Relaxed crystal structures

Ca8PdGe11O32 (C2/m), relaxed in HSE06:
{"group": "C2/m", "cell": {"a": 9.927, "b": 11.737, "c": 11.14, "beta": 110.14}, "sites": [["Pd", "2a", 0, 0, 0], ["Ge", "2b", 0, 0.5, 0], ["Ge", "4h", 0, 0.2495, 0.5], ["Ge", "8j", 0.2536, 0.1323, -0.0007], ["Ge", "8j", 0.2497, 0.3816, 0.5008], ["Ca", "4i", 0.4196, 0, 0.2788], ["Ca", "4i", 0.9149, 0, 0.2784], ["Ca", "8j", 0.4167, 0.2504, 0.7773], ["O", "4i", 0.2076, 0, 0.0935], ["O", "4i", 0.6974, 0, 0.0982], ["O", "8j", 0.2013, 0.25, 0.5966], ["O", "4i", 0.2705, 0, 0.3949], ["O", "4i", 0.7687, 0, 0.3965], ["O", "8j", 0.2722, 0.2516, 0.8964], ["O", "8j", 0.4451, 0.1105, 0.0983], ["O", "8j", 0.9376, 0.1121, 0.1019], ["O", "8j", 0.4435, 0.3604, 0.5975], ["O", "8j", 0.9438, 0.3597, 0.5974]]}

Ca6BiGe8O24 (C2), relaxed in HSE06:
{"group": "C2", "cell": {"a": 11.229, "b": 17.644, "c": 10.194, "beta": 110.53}, "sites": [["Bi", "2a", 0, 0.0096, 0], ["Bi", "2b", 0, 0.3329, 0.5], ["Ge", "2a", 0, 0.3338, 0], ["Ge", "2a", 0, 0.6662, 0], ["Ge", "2b", 0, -0.001, 0.5], ["Ge", "2b", 0, 0.6665, 0.5], ["Ge", "4c", -0.0099, 0.0897, 0.2648], ["Ge", "4c", 0.0058, 0.2443, 0.2388], ["Ge", "4c", -0.0044, 0.4247, 0.2417], ["Ge", "4c", -0.0028, 0.5809, 0.2504], ["Ge", "4c", 0.0037, 0.7532, 0.2509], ["Ge", "4c", 0.001, 0.9107, 0.2573], ["Ca", "4c", 0.2745, 0.0031, 0.4196], ["Ca", "4c", 0.2799, 0.0006, 0.9079], ["Ca", "4c", 0.285, 0.3334, 0.4134], ["Ca", "4c", 0.2824, 0.3332, 0.9221], ["Ca", "4c", 0.2743, 0.6659, 0.4156], ["Ca", "4c", 0.2736, 0.6674, 0.9176], ["O", "4c", 0.0932, -0.0024, 0.231], ["O", "4c", 0.102, 0.0026, 0.6885], ["O", "4c", 0.0971, 0.3308, 0.1971], ["O", "4c", 0.0982, 0.3389, 0.7153], ["O", "4c", 0.0969, 0.6674, 0.2025], ["O", "4c", 0.0958, 0.6656, 0.7017], ["O", "4c", 0.3932, 0.0012, 0.2686], ["O", "4c", 0.3999, 0.0023, 0.7714], ["O", "4c", 0.4018, 0.3287, 0.2781], ["O", "4c", 0.3946, 0.3328, 0.7686], ["O", "4c", 0.4066, 0.6783, 0.2933], ["O", "4c", 0.4015, 0.6618, 0.7786], ["O", "4c", 0.1265, 0.085, 0.912], ["O", "4c", 0.1101, 0.922, 0.9249], ["O", "4c", 0.0968, 0.0757, 0.4485], ["O", "4c", 0.0953, 0.9244, 0.4475], ["O", "4c", 0.1034, 0.4121, 0.4333], ["O", "4c", 0.1109, 0.2593, 0.434], ["O", "4c", 0.0955, 0.4077, 0.9457], ["O", "4c", 0.0984, 0.2601, 0.9462], ["O", "4c", 0.0982, 0.7384, 0.4442], ["O", "4c", 0.0956, 0.5932, 0.4422], ["O", "4c", 0.0953, 0.7397, 0.9418], ["O", "4c", 0.0947, 0.5935, 0.9415]]}

Ca8Ge11OsO32 (C2/m), relaxed in r2SCAN:
{"group": "C2/m", "cell": {"a": 9.998, "b": 11.739, "c": 11.129, "beta": 110.29}, "sites": [["Os", "2a", 0, 0, 0], ["Ge", "2b", 0, 0.5, 0], ["Ge", "4h", 0, 0.2491, 0.5], ["Ge", "8j", 0.2563, 0.1328, -0.0005], ["Ge", "8j", 0.2491, 0.3816, 0.5011], ["Ca", "4i", 0.4202, 0, 0.2778], ["Ca", "4i", 0.913, 0, 0.2791], ["Ca", "8j", 0.4168, 0.2515, 0.7769], ["O", "4i", 0.211, 0, 0.0931], ["O", "4i", 0.6965, 0, 0.0994], ["O", "8j", 0.2016, 0.2498, 0.5974], ["O", "4i", 0.2702, 0, 0.3935], ["O", "4i", 0.7665, 0, 0.3955], ["O", "8j", 0.2734, 0.2528, 0.8962], ["O", "8j", 0.4475, 0.1114, 0.0988], ["O", "8j", 0.9357, 0.1123, 0.1026], ["O", "8j", 0.4435, 0.3613, 0.5974], ["O", "8j", 0.9442, 0.3595, 0.5976]]}

Ca11Pd2Ge17O48 (P1), relaxed in HSE06:
{"group": "P1", "cell": {"a": 10.41, "b": 10.424, "c": 9.881, "alpha": 100.73, "beta": 100.32, "gamma": 115.65}, "sites": [["Pd", "1a", 0.2306, 0.2946, 0.378], ["Pd", "1a", 0.664, 0.3326, 0.0015], ["Ge", "1a", 0.0013, 0.0021, -0.0017], ["Ge", "1a", 0.001, -0.0018, 0.4991], ["Ge", "1a", 0.6667, 0.3347, 0.5041], ["Ge", "1a", 0.334, 0.6662, -0.0014], ["Ge", "1a", 0.3319, 0.6668, 0.4978], ["Ge", "1a", 0.9079, 0.0866, 0.2498], ["Ge", "1a", 0.9134, 0.089, 0.7499], ["Ge", "1a", 0.5736, 0.4167, 0.259], ["Ge", "1a", 0.5767, 0.4219, 0.7465], ["Ge", "1a", 0.2431, 0.7521, 0.2487], ["Ge", "1a", 0.2453, 0.7553, 0.7491], ["Ge", "1a", 0.091, 0.9129, 0.2497], ["Ge", "1a", 0.0884, 0.912, 0.7479], ["Ge", "1a", 0.7527, 0.2457, 0.2548], ["Ge", "1a", 0.7559, 0.2468, 0.7471], ["Ge", "1a", 0.4184, 0.58, 0.2495], ["Ge", "1a", 0.4204, 0.5771, 0.7479], ["Ca", "1a", 0.2778, 0.2778, 0.9158], ["Ca", "1a", 0.9447, 0.6115, 0.4187], ["Ca", "1a", 0.9443, 0.6119, 0.9179], ["Ca", "1a", 0.6088, 0.9439, 0.4196], ["Ca", "1a", 0.6114, 0.9441, 0.9151], ["Ca", "1a", 0.7193, 0.7209, 0.0854], ["Ca", "1a", 0.7202, 0.7233, 0.5819], ["Ca", "1a", 0.3876, 0.0551, 0.0851], ["Ca", "1a", 0.3853, 0.0635, 0.5741], ["Ca", "1a", 0.0543, 0.3883, 0.0832], ["Ca", "1a", 0.0569, 0.3897, 0.5824], ["O", "1a", 0.1052, 0.1011, 0.2067], ["O", "1a", 0.0985, 0.0953, 0.6999], ["O", "1a", 0.7585, 0.4264, 0.2094], ["O", "1a", 0.7714, 0.4314, 0.7013], ["O", "1a", 0.4305, 0.7628, 0.2004], ["O", "1a", 0.4293, 0.7573, 0.6983], ["O", "1a", 0.8969, 0.9087, 0.2986], ["O", "1a", 0.9025, 0.9053, 0.7984], ["O", "1a", 0.5675, 0.2355, 0.3046], ["O", "1a", 0.5714, 0.2388, 0.7939], ["O", "1a", 0.2339, 0.5719, 0.2966], ["O", "1a", 0.2382, 0.5683, 0.7964], ["O", "1a", 0.387, 0.397, 0.2802], ["O", "1a", 0.3965, 0.3986, 0.7732], ["O", "1a", 0.0565, 0.7238, 0.2624], ["O", "1a", 0.0628, 0.7297, 0.77], ["O", "1a", 0.7296, 0.0633, 0.2761], ["O", "1a", 0.7303, 0.0626, 0.769], ["O", "1a", 0.5983, 0.5973, 0.2312], ["O", "1a", 0.6039, 0.6065, 0.7288], ["O", "1a", 0.2718, 0.9354, 0.2303], ["O", "1a", 0.271, 0.9371, 0.7257], ["O", "1a", 0.9334, 0.2692, 0.2285], ["O", "1a", 0.941, 0.2717, 0.7304], ["O", "1a", 0.0402, 0.1804, 0.4406], ["O", "1a", 0.0273, 0.1732, 0.9447], ["O", "1a", 0.6916, 0.5064, 0.4476], ["O", "1a", 0.6919, 0.5096, 0.9388], ["O", "1a", 0.3548, 0.8379, 0.4437], ["O", "1a", 0.3578, 0.8376, 0.9416], ["O", "1a", 0.1611, 0.0074, 0.4417], ["O", "1a", 0.1712, 0.0242, 0.9423], ["O", "1a", 0.8386, 0.359, 0.4465], ["O", "1a", 0.8409, 0.3586, 0.9403], ["O", "1a", 0.5034, 0.6937, 0.4429], ["O", "1a", 0.5055, 0.6927, 0.9441], ["O", "1a", 0.9772, 0.834, 0.0579], ["O", "1a", 0.9696, 0.8254, 0.5563], ["O", "1a", 0.6374, 0.1554, 0.063], ["O", "1a", 0.6424, 0.161, 0.5556], ["O", "1a", 0.3079, 0.4942, 0.056], ["O", "1a", 0.306, 0.4892, 0.5456], ["O", "1a", 0.8317, 0.9787, 0.0566], ["O", "1a", 0.8328, 0.9818, 0.5541], ["O", "1a", 0.4863, 0.3054, 0.0665], ["O", "1a", 0.4993, 0.3125, 0.5587], ["O", "1a", 0.1627, 0.6416, 0.0534], ["O", "1a", 0.1617, 0.6404, 0.556]]}

TlCa5Ge9O24 (P1), relaxed in HSE06:
{"group": "P1", "cell": {"a": 10.453, "b": 10.483, "c": 9.863, "alpha": 100.61, "beta": 100.73, "gamma": 114.98}, "sites": [["Tl", "1a", 0.2766, 0.2834, 0.4163], ["Ge", "1a", 0.6529, 0.322, -0.0037], ["Ge", "1a", 0.0024, 0.0091, -0.0007], ["Ge", "1a", -0.0011, 0.0043, 0.5004], ["Ge", "1a", 0.6591, 0.3268, 0.496], ["Ge", "1a", 0.3415, 0.6704, 0.0029], ["Ge", "1a", 0.3338, 0.6645, 0.4968], ["Ge", "1a", 0.915, 0.0957, 0.2501], ["Ge", "1a", 0.9065, 0.0864, 0.749], ["Ge", "1a", 0.5765, 0.4169, 0.25], ["Ge", "1a", 0.5679, 0.4125, 0.7495], ["Ge", "1a", 0.2458, 0.7577, 0.2549], ["Ge", "1a", 0.2483, 0.7569, 0.7471], ["Ge", "1a", 0.0918, 0.9174, 0.2556], ["Ge", "1a", 0.0926, 0.9176, 0.7457], ["Ge", "1a", 0.7527, 0.2459, 0.2498], ["Ge", "1a", 0.7427, 0.2373, 0.7468], ["Ge", "1a", 0.4237, 0.5823, 0.2484], ["Ge", "1a", 0.4188, 0.5765, 0.7509], ["Ca", "1a", 0.2758, 0.2784, 0.9171], ["Ca", "1a", 0.9427, 0.6107, 0.42], ["Tl", "1a", 0.9474, 0.6185, 0.9168], ["Ca", "1a", 0.6125, 0.9434, 0.4163], ["Ca", "1a", 0.6114, 0.9441, 0.9175], ["Ca", "1a", 0.7263, 0.7175, 0.0815], ["Ca", "1a", 0.7225, 0.7199, 0.5874], ["Ca", "1a", 0.3855, 0.0522, 0.0821], ["Ca", "1a", 0.3869, 0.0529, 0.5771], ["Ca", "1a", 0.0491, 0.3946, 0.0766], ["Ca", "1a", 0.0516, 0.3916, 0.5887], ["O", "1a", 0.1022, 0.1159, 0.2089], ["O", "1a", 0.0967, 0.0968, 0.7003], ["O", "1a", 0.756, 0.4239, 0.2005], ["O", "1a", 0.7386, 0.4131, 0.6941], ["O", "1a", 0.4455, 0.7628, 0.2028], ["O", "1a", 0.4294, 0.7558, 0.6983], ["O", "1a", 0.9069, 0.9126, 0.3001], ["O", "1a", 0.9024, 0.9093, 0.799], ["O", "1a", 0.5658, 0.2344, 0.2987], ["O", "1a", 0.5542, 0.2266, 0.793], ["O", "1a", 0.2384, 0.5728, 0.2975], ["O", "1a", 0.2406, 0.5719, 0.7994], ["O", "1a", 0.3927, 0.3961, 0.2722], ["O", "1a", 0.3851, 0.3921, 0.7648], ["O", "1a", 0.0656, 0.7364, 0.2772], ["O", "1a", 0.0654, 0.7339, 0.7543], ["O", "1a", 0.7346, 0.068, 0.2749], ["O", "1a", 0.7209, 0.0538, 0.7622], ["O", "1a", 0.6025, 0.597, 0.228], ["O", "1a", 0.5959, 0.594, 0.7251], ["O", "1a", 0.2746, 0.9417, 0.2376], ["O", "1a", 0.2759, 0.9405, 0.7283], ["O", "1a", 0.9352, 0.2757, 0.2287], ["O", "1a", 0.9274, 0.2669, 0.7281], ["O", "1a", 0.0298, 0.1799, 0.4475], ["O", "1a", 0.0242, 0.1762, 0.9425], ["O", "1a", 0.685, 0.5, 0.4452], ["O", "1a", 0.6628, 0.4864, 0.9446], ["O", "1a", 0.3615, 0.8371, 0.4445], ["O", "1a", 0.3599, 0.8376, 0.9417], ["O", "1a", 0.1732, 0.0332, 0.4456], ["O", "1a", 0.1704, 0.0265, 0.9414], ["O", "1a", 0.8337, 0.3567, 0.4457], ["O", "1a", 0.8162, 0.3322, 0.9412], ["O", "1a", 0.5047, 0.6871, 0.4451], ["O", "1a", 0.509, 0.6917, 0.944], ["O", "1a", 0.9862, 0.8515, 0.0675], ["O", "1a", 0.9765, 0.8334, 0.5516], ["O", "1a", 0.6325, 0.1548, 0.0582], ["O", "1a", 0.6325, 0.1553, 0.5506], ["O", "1a", 0.3106, 0.4961, 0.0551], ["O", "1a", 0.3023, 0.4894, 0.5508], ["O", "1a", 0.8331, 0.9845, 0.0568], ["O", "1a", 0.8297, 0.9786, 0.5543], ["O", "1a", 0.4852, 0.2989, 0.0591], ["O", "1a", 0.478, 0.2986, 0.547], ["O", "1a", 0.1795, 0.6535, 0.0661], ["O", "1a", 0.165, 0.6422, 0.5527]]}

TlCa5Ge9O24 (Cm), relaxed in HSE06:
{"group": "Cm", "cell": {"a": 11.248, "b": 17.635, "c": 9.864, "beta": 109.87}, "sites": [["Tl", "2a", 0.283, 0, 0.413], ["Tl", "2a", 0.7199, 0, 0.0762], ["Ca", "2a", 0.2772, 0, 0.9189], ["Ca", "2a", 0.7203, 0, 0.5834], ["Ca", "4b", 0.2782, 0.3324, 0.419], ["Ca", "4b", 0.2777, 0.3298, 0.9149], ["Ca", "4b", 0.7216, 0.3348, 0.0871], ["Ca", "4b", 0.7223, 0.3391, 0.5776], ["Ge", "2a", 0.9915, 0, 0.9964], ["Ge", "2a", 0.9883, 0, 0.4997], ["Ge", "4b", 0.0005, 0.3313, 0], ["Ge", "4b", 0.006, 0.3312, 0.5018], ["Ge", "4b", 0.9895, 0.0876, 0.248], ["Ge", "4b", 0.9984, 0.0878, 0.7513], ["Ge", "4b", -0.0032, 0.2446, 0.2494], ["Ge", "4b", 0.005, 0.2446, 0.7488], ["Ge", "4b", 0.0058, 0.4192, 0.247], ["Ge", "4b", 0.0028, 0.4214, 0.7531], ["O", "2a", 0.075, 0, 0.1938], ["O", "2a", 0.0905, 0, 0.7015], ["O", "2a", 0.8875, 0, 0.2917], ["O", "2a", 0.9, 0, 0.8], ["O", "4b", 0.097, 0.3328, 0.1999], ["O", "4b", 0.1038, 0.3275, 0.7027], ["O", "4b", 0.9073, 0.3325, 0.2996], ["O", "4b", 0.9097, 0.3352, 0.8005], ["O", "2a", 0.4082, 0, 0.2596], ["O", "2a", 0.4019, 0, 0.7774], ["O", "2a", 0.6125, 0, 0.2242], ["O", "2a", 0.6071, 0, 0.7344], ["O", "4b", 0.3882, 0.3312, 0.2645], ["O", "4b", 0.3999, 0.3317, 0.7735], ["O", "4b", 0.5954, 0.3358, 0.2253], ["O", "4b", 0.6054, 0.3362, 0.7292], ["O", "4b", 0.0729, 0.0764, 0.4419], ["O", "4b", 0.0928, 0.0733, 0.9466], ["O", "4b", 0.0996, 0.2576, 0.4422], ["O", "4b", 0.0993, 0.2592, 0.9454], ["O", "4b", 0.101, 0.4057, 0.4415], ["O", "4b", 0.1041, 0.4062, 0.9466], ["O", "4b", 0.8872, 0.0731, 0.0507], ["O", "4b", 0.8939, 0.073, 0.5603], ["O", "4b", 0.9021, 0.2606, 0.0553], ["O", "4b", 0.9054, 0.259, 0.5562], ["O", "4b", 0.9059, 0.4062, 0.0532], ["O", "4b", 0.9156, 0.4031, 0.5644]]}

TlCa5Ge9O24 (P1), relaxed in r2SCAN:
{"group": "P1", "cell": {"a": 7.687, "b": 11.488, "c": 12.684, "alpha": 91.49, "beta": 123.34, "gamma": 80.82}, "sites": [["Tl", "1a", 0.471, 0.1803, 0.2828], ["Tl", "1a", 0.4619, 0.1846, 0.7798], ["Ca", "1a", 0.7961, 0.5191, 0.276], ["Ca", "1a", 0.7957, 0.5202, 0.7764], ["Ca", "1a", 0.1321, 0.8547, 0.2788], ["Ca", "1a", 0.1309, 0.8502, 0.7763], ["Ca", "1a", 0.5365, 0.8171, 0.2224], ["Ca", "1a", 0.5367, 0.8122, 0.7241], ["Ca", "1a", 0.8586, 0.1511, 0.2211], ["Ca", "1a", 0.8662, 0.1465, 0.7179], ["Ca", "1a", 0.2087, 0.4743, 0.223], ["Ca", "1a", 0.2025, 0.486, 0.721], ["Ge", "1a", 0.9912, -0.0017, 0.9941], ["Ge", "1a", 0.0052, -0.0037, 0.5044], ["Ge", "1a", 0.3198, 0.3341, 0.989], ["Ge", "1a", 0.3355, 0.3354, 0.5031], ["Ge", "1a", 0.6704, 0.666, 0.0022], ["Ge", "1a", 0.665, 0.6664, 0.4989], ["Ge", "1a", 0.3288, 0.0803, 0.9907], ["Ge", "1a", 0.3467, 0.0753, 0.5066], ["Ge", "1a", 0.6735, 0.4137, 0.9968], ["Ge", "1a", 0.6799, 0.414, 0.5022], ["Ge", "1a", 0.0123, 0.7438, 0.0016], ["Ge", "1a", 0.0077, 0.7455, 0.4973], ["Ge", "1a", 0.6553, 0.9198, 0.9987], ["Ge", "1a", 0.6596, 0.9171, 0.5052], ["Ge", "1a", 0.9825, 0.2569, 0.9931], ["Ge", "1a", 0.9938, 0.2583, 0.5022], ["Ge", "1a", 0.3245, 0.5882, 0.9991], ["Ge", "1a", 0.3248, 0.5881, 0.5009], ["O", "1a", 0.1734, 0.1059, 0.0786], ["O", "1a", 0.2186, 0.0987, 0.6066], ["O", "1a", 0.5283, 0.4326, 0.0889], ["O", "1a", 0.527, 0.4404, 0.6006], ["O", "1a", 0.8646, 0.7701, 0.0979], ["O", "1a", 0.8629, 0.7685, 0.5966], ["O", "1a", 0.8063, 0.8956, 0.4046], ["O", "1a", 0.7994, 0.8955, 0.9029], ["O", "1a", 0.1372, 0.2329, 0.4079], ["O", "1a", 0.1186, 0.2326, 0.8914], ["O", "1a", 0.4694, 0.5639, 0.4039], ["O", "1a", 0.4715, 0.5653, 0.9035], ["O", "1a", 0.4408, 0.0382, 0.4023], ["O", "1a", 0.431, 0.0422, 0.8839], ["O", "1a", 0.7837, 0.3839, 0.3991], ["O", "1a", 0.7681, 0.3828, 0.8904], ["O", "1a", 0.1125, 0.7149, 0.3953], ["O", "1a", 0.1133, 0.7156, 0.8974], ["O", "1a", 0.5431, 0.9547, 0.096], ["O", "1a", 0.5648, 0.9499, 0.6124], ["O", "1a", 0.8789, 0.284, 0.0965], ["O", "1a", 0.8924, 0.2878, 0.6063], ["O", "1a", 0.2245, 0.6168, 0.1045], ["O", "1a", 0.2202, 0.621, 0.6032], ["O", "1a", 0.4972, 0.1919, 0.0715], ["O", "1a", 0.5101, 0.1911, 0.6004], ["O", "1a", 0.8443, 0.5227, 0.0987], ["O", "1a", 0.8421, 0.5255, 0.5986], ["O", "1a", 0.1728, 0.8585, 0.0969], ["O", "1a", 0.1773, 0.855, 0.6002], ["O", "1a", 0.4919, 0.8075, 0.4022], ["O", "1a", 0.4925, 0.8071, 0.903], ["O", "1a", 0.8503, 0.1411, 0.4162], ["O", "1a", 0.808, 0.143, 0.8906], ["O", "1a", 0.1561, 0.4766, 0.4039], ["O", "1a", 0.1567, 0.4799, 0.8951], ["O", "1a", 0.1935, 0.3462, 0.079], ["O", "1a", 0.2207, 0.3368, 0.604], ["O", "1a", 0.5492, 0.6697, 0.0989], ["O", "1a", 0.5475, 0.6716, 0.5976], ["O", "1a", 0.8722, 0.0069, 0.0929], ["O", "1a", 0.8828, 0.0014, 0.5988], ["O", "1a", 0.7852, 0.6623, 0.4014], ["O", "1a", 0.7896, 0.6617, 0.9048], ["O", "1a", 0.1223, 0.9937, 0.4075], ["O", "1a", 0.108, 0.9951, 0.8945], ["O", "1a", 0.4579, 0.3346, 0.4112], ["O", "1a", 0.4392, 0.3336, 0.8883]]}

Tl2Ca11Ge17O48 (P1), relaxed in HSE06:
{"group": "P1", "cell": {"a": 10.406, "b": 10.42, "c": 10.038, "alpha": 100.61, "beta": 100.63, "gamma": 115.47}, "sites": [["Tl", "1a", 0.2782, 0.2818, 0.421], ["Tl", "1a", 0.6656, 0.333, -0.0008], ["Ge", "1a", -0.0001, -0.0001, -0.0038], ["Ge", "1a", 0.0031, 0.0007, 0.5003], ["Ge", "1a", 0.6658, 0.3332, 0.4976], ["Ge", "1a", 0.3329, 0.667, 0.0001], ["Ge", "1a", 0.3317, 0.6679, 0.4984], ["Ge", "1a", 0.9173, 0.0911, 0.2495], ["Ge", "1a", 0.9112, 0.085, 0.7466], ["Ge", "1a", 0.5738, 0.4163, 0.2569], ["Ge", "1a", 0.5813, 0.4273, 0.7431], ["Ge", "1a", 0.2433, 0.7533, 0.2495], ["Ge", "1a", 0.2469, 0.7555, 0.7491], ["Ge", "1a", 0.0877, 0.912, 0.249], ["Ge", "1a", 0.0907, 0.9141, 0.7479], ["Ge", "1a", 0.7534, 0.2417, 0.2577], ["Ge", "1a", 0.7568, 0.2454, 0.7408], ["Ge", "1a", 0.418, 0.5813, 0.251], ["Ge", "1a", 0.4186, 0.5786, 0.7507], ["Ca", "1a", 0.2766, 0.2791, 0.9158], ["Ca", "1a", 0.9442, 0.6107, 0.4206], ["Ca", "1a", 0.9448, 0.6139, 0.9105], ["Ca", "1a", 0.6117, 0.9445, 0.4183], ["Ca", "1a", 0.6125, 0.9433, 0.9159], ["Ca", "1a", 0.7208, 0.7229, 0.0862], ["Ca", "1a", 0.7212, 0.7226, 0.58], ["Ca", "1a", 0.387, 0.0531, 0.0867], ["Ca", "1a", 0.3897, 0.055, 0.5789], ["Ca", "1a", 0.0546, 0.388, 0.0809], ["Ca", "1a", 0.0551, 0.3901, 0.582], ["O", "1a", 0.1007, 0.1019, 0.2037], ["O", "1a", 0.0991, 0.0952, 0.6999], ["O", "1a", 0.7605, 0.4284, 0.2251], ["O", "1a", 0.7592, 0.4365, 0.6891], ["O", "1a", 0.4308, 0.7635, 0.2014], ["O", "1a", 0.4272, 0.7597, 0.6996], ["O", "1a", 0.9089, 0.9069, 0.2997], ["O", "1a", 0.9015, 0.9032, 0.796], ["O", "1a", 0.5652, 0.2316, 0.3067], ["O", "1a", 0.5705, 0.2399, 0.773], ["O", "1a", 0.2342, 0.5719, 0.2978], ["O", "1a", 0.2368, 0.5679, 0.7981], ["O", "1a", 0.3883, 0.3994, 0.2833], ["O", "1a", 0.397, 0.3974, 0.7697], ["O", "1a", 0.0601, 0.7292, 0.2703], ["O", "1a", 0.0628, 0.7297, 0.7651], ["O", "1a", 0.7433, 0.0644, 0.2866], ["O", "1a", 0.7278, 0.0615, 0.7656], ["O", "1a", 0.5977, 0.5986, 0.2312], ["O", "1a", 0.5921, 0.6032, 0.7133], ["O", "1a", 0.2704, 0.9367, 0.2317], ["O", "1a", 0.2746, 0.9392, 0.7296], ["O", "1a", 0.9376, 0.2721, 0.2306], ["O", "1a", 0.9365, 0.2608, 0.7143], ["O", "1a", 0.0382, 0.1782, 0.4446], ["O", "1a", 0.0235, 0.1704, 0.9402], ["O", "1a", 0.6843, 0.5035, 0.4464], ["O", "1a", 0.6994, 0.5297, 0.9265], ["O", "1a", 0.356, 0.8375, 0.4423], ["O", "1a", 0.3554, 0.8354, 0.941], ["O", "1a", 0.1754, 0.0285, 0.4425], ["O", "1a", 0.1693, 0.0221, 0.9403], ["O", "1a", 0.8386, 0.3574, 0.4478], ["O", "1a", 0.8597, 0.3665, 0.9216], ["O", "1a", 0.5021, 0.6924, 0.4439], ["O", "1a", 0.5044, 0.6914, 0.9437], ["O", "1a", 0.9791, 0.8335, 0.0575], ["O", "1a", 0.9796, 0.8305, 0.5549], ["O", "1a", 0.6348, 0.1386, 0.075], ["O", "1a", 0.6429, 0.1628, 0.5514], ["O", "1a", 0.3075, 0.4956, 0.0581], ["O", "1a", 0.3013, 0.4913, 0.5527], ["O", "1a", 0.8321, 0.9779, 0.0576], ["O", "1a", 0.8311, 0.9738, 0.5527], ["O", "1a", 0.47, 0.2993, 0.0752], ["O", "1a", 0.4853, 0.3055, 0.5481], ["O", "1a", 0.163, 0.6448, 0.057], ["O", "1a", 0.1628, 0.6429, 0.5563]]}

Ca8Ge11MoO32 (C2), relaxed in r2SCAN:
{"group": "C2", "cell": {"a": 9.85, "b": 11.911, "c": 11.133, "beta": 110.3}, "sites": [["Mo", "2a", 0, 0.1376, 0], ["Ge", "2a", 0, 0.8676, 0], ["Ge", "2a", 0, 0.379, 0], ["Ge", "2a", 0, 0.634, 0], ["Ge", "2b", 0, 0.3819, 0.5], ["Ge", "2b", 0, 0.1172, 0.5], ["Ge", "2b", 0, 0.6169, 0.5], ["Ge", "2b", 0, 0.882, 0.5], ["Ge", "4c", 0.2502, 0.9985, -0.0005], ["Ge", "4c", 0.2499, 0.2492, 0.4995], ["Ca", "4c", 0.1692, -0.0017, 0.2781], ["Ca", "4c", 0.6697, 0, 0.2782], ["Ca", "4c", 0.1686, 0.2504, 0.7769], ["Ca", "4c", 0.6663, 0.251, 0.7767], ["O", "4c", 0.9503, 0.9941, 0.0978], ["O", "4c", 0.4534, 0.0031, 0.0968], ["O", "4c", 0.9514, 0.2489, 0.5976], ["O", "4c", 0.4511, 0.2497, 0.5972], ["O", "4c", 0.0192, -0.0005, 0.3952], ["O", "4c", 0.5196, -0.0007, 0.3952], ["O", "4c", 0.0183, 0.2649, 0.8932], ["O", "4c", 0.5185, 0.2499, 0.8947], ["O", "4c", 0.2037, 0.1049, 0.1052], ["O", "4c", 0.1964, 0.8893, 0.0993], ["O", "4c", 0.6966, 0.1109, 0.0975], ["O", "4c", 0.6968, 0.8924, 0.0995], ["O", "4c", 0.1944, 0.3589, 0.5977], ["O", "4c", 0.1947, 0.1399, 0.5981], ["O", "4c", 0.6947, 0.3592, 0.5984], ["O", "4c", 0.6945, 0.1398, 0.5983]]}

Ca5InGe9O24 (Cm), relaxed in HSE06:
{"group": "Cm", "cell": {"a": 11.22, "b": 17.596, "c": 9.852, "beta": 109.96}, "sites": [["In", "2a", 0.293, 0, 0.4143], ["In", "2a", 0.7214, 0, 0.0772], ["Ca", "2a", 0.2768, 0, 0.9163], ["Ca", "2a", 0.7212, 0, 0.5842], ["Ca", "4b", 0.279, 0.3314, 0.4198], ["Ca", "4b", 0.2785, 0.3297, 0.9164], ["Ca", "4b", 0.7219, 0.3351, 0.0878], ["Ca", "4b", 0.7221, 0.3412, 0.5758], ["Ge", "2a", 0.9905, 0, 0.9964], ["Ge", "2a", 0.9864, 0, 0.4982], ["Ge", "4b", 0.0018, 0.3328, 0.0007], ["Ge", "4b", 0.0067, 0.3322, 0.5015], ["Ge", "4b", 0.9884, 0.0875, 0.247], ["Ge", "4b", 0.9982, 0.0881, 0.7511], ["Ge", "4b", -0.0034, 0.2449, 0.2493], ["Ge", "4b", 0.005, 0.2452, 0.7494], ["Ge", "4b", 0.0081, 0.4196, 0.2474], ["Ge", "4b", 0.0056, 0.4216, 0.7543], ["O", "2a", 0.075, 0, 0.1944], ["O", "2a", 0.0902, 0, 0.701], ["O", "2a", 0.8827, 0, 0.2882], ["O", "2a", 0.8997, 0, 0.7998], ["O", "4b", 0.0981, 0.3331, 0.2006], ["O", "4b", 0.1034, 0.3298, 0.7038], ["O", "4b", 0.9079, 0.3328, 0.2998], ["O", "4b", 0.9108, 0.337, 0.8005], ["O", "2a", 0.4112, 0, 0.2688], ["O", "2a", 0.4036, 0, 0.7776], ["O", "2a", 0.6125, 0, 0.2194], ["O", "2a", 0.6108, 0, 0.7373], ["O", "4b", 0.3868, 0.3306, 0.2628], ["O", "4b", 0.3995, 0.331, 0.773], ["O", "4b", 0.5947, 0.3357, 0.2246], ["O", "4b", 0.6054, 0.3356, 0.7287], ["O", "4b", 0.0704, 0.0762, 0.4405], ["O", "4b", 0.0921, 0.0736, 0.9466], ["O", "4b", 0.0998, 0.2574, 0.4434], ["O", "4b", 0.0999, 0.2601, 0.9455], ["O", "4b", 0.1036, 0.4056, 0.4417], ["O", "4b", 0.1068, 0.4086, 0.9513], ["O", "4b", 0.8838, 0.0722, 0.0506], ["O", "4b", 0.8931, 0.0732, 0.5603], ["O", "4b", 0.9024, 0.2617, 0.0545], ["O", "4b", 0.9053, 0.2611, 0.5569], ["O", "4b", 0.9057, 0.4074, 0.0545], ["O", "4b", 0.9169, 0.4069, 0.5615]]}
